Relaxed structures: Fm-3m YSb(100) on I41/amd HfSiO4(110)

6 cells of YSb(100) on 4 of HfSiO4(110), with [001] along [001]; the film is strained by −0.2% and −3.7% in the plane and +0.6% along its normal. The learned potential PET-MAD placed the film on the substrate, for up to three pairs of terminations. DFT then relaxed up to 6 Å on each side of the interface, with the rest of the substrate held and the rest of the film rigid, and the same atoms of each slab alone.

The strained slab of Fm-3m YSb(100) alone (24 Sb and 24 Y atoms), relaxed in r2SCAN+rVV10:
48
Lattice="3.2248 5.0152 0 -15.5995 10.0304 0 0 0 23.04" pbc="T T F"
Sb -1.139 2.512 6.736
Sb -6.339 5.855 6.736
Sb -2.127 6.691 6.736
Sb -11.539 9.199 6.736
Sb -7.326 10.034 6.736
Sb -12.526 13.378 6.736
Y -3.739 4.183 6.992
Y 0.474 5.019 6.992
Y -8.939 7.527 6.992
Y -4.726 8.363 6.992
Y -14.139 10.87 6.992
Y -9.926 11.706 6.992
Y -1.139 2.512 9.916
Y -6.339 5.855 9.916
Y -2.126 6.691 9.916
Y -11.539 9.199 9.916
Y -7.326 10.035 9.916
Y -12.526 13.378 9.916
Sb -3.739 4.183 10.011
Sb 0.474 5.019 10.011
Sb -8.938 7.527 10.011
Sb -4.726 8.363 10.011
Sb -14.138 10.87 10.011
Sb -9.926 11.706 10.011
Sb -1.138 2.511 13.024
Sb -6.338 5.855 13.024
Sb -2.126 6.691 13.024
Sb -11.538 9.198 13.024
Sb -7.326 10.034 13.024
Sb -12.526 13.378 13.024
Y -3.737 4.182 13.113
Y 0.475 5.018 13.113
Y -8.937 7.526 13.113
Y -4.725 8.361 13.113
Y -14.137 10.869 13.113
Y -9.925 11.705 13.113
Y -1.141 2.513 16.023
Y -6.341 5.856 16.023
Y -2.128 6.692 16.023
Y -11.541 9.2 16.023
Y -7.328 10.036 16.023
Y -12.528 13.379 16.023
Sb -3.739 4.183 16.308
Sb 0.473 5.019 16.308
Sb -8.939 7.527 16.308
Sb -4.727 8.363 16.308
Sb -14.139 10.87 16.308
Sb -9.927 11.706 16.308
